Relaxed structures from a DFT study of a free-standing 0.62 nm thick (001) film of Ru2Si (Pnma); 10 atomic layers, both faces Si-terminated and cut 0.24 Å above the next Ru layer

They can include metastable forms, forms that only their symmetry keeps from distorting, and reference structures, such as a clean host or a free molecule. Many lattices were held, and may come from another functional.

A bulk crystal (Ru2Si), relaxed in r2SCAN with the lattice free:
{"group": "Pnma", "cell": {"a": 5.269, "b": 4.009, "c": 7.398}, "sites": [["Ru", "4c", 0.014, 0.75, 0.2877], ["Ru", "4c", 0.1669, 0.75, 0.9346], ["Si", "4c", 0.2004, 0.75, 0.5977]]}

A bulk crystal (Ru2Si), relaxed in PBEsol with the lattice free:
{"group": "Pnma", "cell": {"a": 5.233, "b": 3.993, "c": 7.385}, "sites": [["Ru", "4c", 0.0154, 0.75, 0.2866], ["Ru", "4c", 0.1677, 0.75, 0.9354], ["Si", "4c", 0.1985, 0.75, 0.5985]]}

A bulk crystal (Ru2Si), relaxed in RPBE with the lattice free:
{"group": "Pnma", "cell": {"a": 5.328, "b": 4.047, "c": 7.474}, "sites": [["Ru", "4c", 0.0138, 0.75, 0.2881], ["Ru", "4c", 0.1666, 0.75, 0.9349], ["Si", "4c", 0.2011, 0.75, 0.5983]]}

A film (6 Ru and 4 Si atoms), relaxed in PBEsol:
10
Lattice="4.0088 0 0 0 5.2693 0 0 0 20.1" pbc="T T F"
Si 3.007 1.699 7.632
Ru 3.007 4.3 7.745
Ru 1.002 0.853 8.612
Si 1.002 3.724 9.039
Ru 3.007 2.523 9.84
Ru 3.007 5.158 10.26
Si 1.002 1.09 11.061
Ru 1.002 3.487 11.488
Ru 3.007 1.665 12.355
Si 3.007 4.334 12.468

A film (6 Ru and 4 Si atoms), relaxed in r2SCAN:
10
Lattice="4.0088 0 0 0 5.2693 0 0 0 20.1" pbc="T T F"
Si 3.007 1.668 7.617
Ru 3.007 4.223 7.723
Ru 1.002 0.899 8.564
Si 1.002 3.806 9.088
Ru 3.007 2.503 9.848
Ru 3.007 5.138 10.252
Si 1.002 1.171 11.012
Ru 1.002 3.534 11.536
Ru 3.007 1.588 12.377
Si 3.007 4.303 12.483
